Relaxed surfaces of Sn2O3 (P21/c)

Miller indices refer to the conventional cell with roughly a = 11.1 Å, b = 4.9 Å, c = 5.8 Å, beta = 103.2°. A slab's termination, or an adsorbate's site, needn't be the most stable one. Unless it was free, the lattice is the bulk crystal's, which may come from another functional.

A (010) slab (36 O and 24 Sn atoms), relaxed in r2SCAN+rVV10:
60
Lattice="5.801 0 0 -2.5042 10.8556 0 0 0 28.3537" pbc="T T F"
O 4.034 1.701 6.623
Sn 2.234 2.463 7.133
O 0.035 8.93 7.156
O 0.942 0.719 7.408
Sn 0.289 7.092 7.969
Sn -1.369 9.732 8.249
Sn 4.953 1.324 8.294
O -1.555 7.774 8.901
O 2.56 10.292 9.016
O 3.203 2.15 9.074
O 0.353 2.226 9.665
O 1.379 7.767 9.704
O -0.312 10.422 9.799
Sn 3.17 6.964 10.448
Sn 2.087 1.452 10.636
Sn 0.159 4.119 10.587
Sn 1.385 9.607 10.626
O 3.814 0.645 11.479
O 1.9 3.305 11.489
O 3.058 8.803 11.497
O 0.866 0.63 12.079
O 4.826 3.297 12.12
O 0.16 8.849 12.095
Sn 4.975 1.414 12.996
Sn 3.085 4.086 12.992
Sn 0.35 6.96 12.974
Sn -1.532 9.617 12.974
O -1.408 7.735 13.84
O 3.293 2.202 13.903
O 2.577 10.404 13.882
O 0.393 2.202 14.451
O 1.492 7.735 14.514
O -0.323 10.404 14.471
Sn 2.075 1.414 15.357
Sn 0.184 4.086 15.361
Sn 3.25 6.96 15.38
Sn 1.368 9.617 15.379
O 1.925 3.297 16.234
O 3.767 0.63 16.274
O 3.061 8.849 16.259
O 0.913 0.645 16.875
O 4.8 3.305 16.865
O 0.158 8.803 16.857
Sn 4.987 1.452 17.717
Sn -1.515 9.607 17.728
Sn 3.059 4.119 17.767
Sn 0.269 6.964 17.905
O -1.522 7.767 18.65
O 2.588 10.422 18.554
O 3.254 2.226 18.688
O 0.303 2.15 19.28
O -0.34 10.292 19.338
O 1.346 7.774 19.453
Sn 2.052 1.324 20.06
Sn 1.532 9.732 20.105
Sn 3.189 7.092 20.385
O 3.843 0.719 20.946
Sn 5.135 2.463 21.22
O 2.936 8.93 21.197
O 1.133 1.701 21.731

A (010) slab (60 O and 40 Sn atoms), relaxed in r2SCAN+rVV10 with the first 40 atoms held:
100
Lattice="5.801 0 0 -2.5042 10.8556 0 0 0 38.0749" pbc="T T F"
O 0.322 2.132 14.431
O 1.447 7.63 14.533
O -0.375 10.318 14.457
Sn 1.98 1.322 15.382
Sn 0.068 4.003 15.382
Sn 3.228 6.852 15.402
Sn 1.317 9.533 15.402
O 3.672 0.538 16.327
O 1.85 3.226 16.251
O 2.975 8.724 16.353
O 0.771 0.538 16.887
O 0.075 8.724 16.861
O 4.75 3.226 16.963
Sn 4.881 1.322 17.833
Sn 2.969 4.003 17.832
Sn 0.328 6.852 17.812
Sn -1.584 9.533 17.812
O -1.453 7.63 18.682
O 3.222 2.132 18.783
O 2.526 10.318 18.757
O 0.322 2.132 19.292
O -0.375 10.318 19.318
O 1.447 7.63 19.393
Sn 1.98 1.322 20.242
Sn 0.068 4.003 20.243
Sn 3.228 6.852 20.263
Sn 1.317 9.533 20.263
O 1.85 3.226 21.112
O 3.672 0.538 21.188
O 2.975 8.724 21.214
O 0.771 0.538 21.748
O 0.075 8.724 21.722
O 4.75 3.226 21.824
Sn 4.881 1.322 22.693
Sn 2.969 4.003 22.693
Sn 0.328 6.852 22.673
Sn -1.584 9.533 22.673
O -1.453 7.63 23.542
O 3.222 2.132 23.644
O 2.526 10.318 23.618
O 3.955 1.589 6.638
Sn 2.158 2.362 7.147
O -0.037 8.827 7.173
O 0.867 0.616 7.423
Sn 0.216 6.99 7.988
Sn 4.878 1.225 8.308
Sn -1.439 9.632 8.265
O -1.626 7.676 8.921
O 2.491 10.195 9.037
O 3.126 2.049 9.09
O 0.278 2.132 9.677
O 1.312 7.668 9.717
O -0.381 10.324 9.813
Sn 3.099 6.864 10.468
Sn 0.077 4.021 10.607
Sn 1.315 9.508 10.641
Sn 2.008 1.354 10.651
O 3.728 0.541 11.505
O 1.815 3.201 11.511
O 2.983 8.702 11.522
O 0.778 0.528 12.082
O 4.729 3.194 12.125
O 0.091 8.743 12.102
Sn 4.893 1.317 13.011
Sn 2.997 3.983 13.015
Sn 0.297 6.865 12.998
Sn -1.594 9.524 12.985
O 3.223 2.108 13.94
O -1.458 7.65 13.866
O 2.527 10.314 13.919
O 0.322 2.108 24.135
O 1.442 7.65 24.209
O -0.373 10.314 24.156
Sn 1.993 1.317 25.064
Sn 0.096 3.983 25.059
Sn 3.198 6.865 25.077
Sn 1.307 9.524 25.09
O 1.829 3.194 25.95
O 3.678 0.528 25.993
O 2.992 8.743 25.973
O 0.828 0.541 26.57
O 4.716 3.201 26.564
O 0.083 8.702 26.553
Sn 4.908 1.354 27.424
Sn -1.586 9.508 27.434
Sn 2.978 4.021 27.468
Sn 0.198 6.864 27.607
O 2.519 10.324 28.262
O 3.178 2.132 28.398
O -1.589 7.668 28.358
O 0.225 2.049 28.985
O -0.41 10.195 29.038
O 1.274 7.676 29.154
Sn 1.978 1.225 29.767
Sn 1.461 9.632 29.81
Sn 3.116 6.99 30.087
O 3.768 0.616 30.652
Sn 5.058 2.362 30.928
O 2.863 8.827 30.902
O 1.054 1.589 31.437
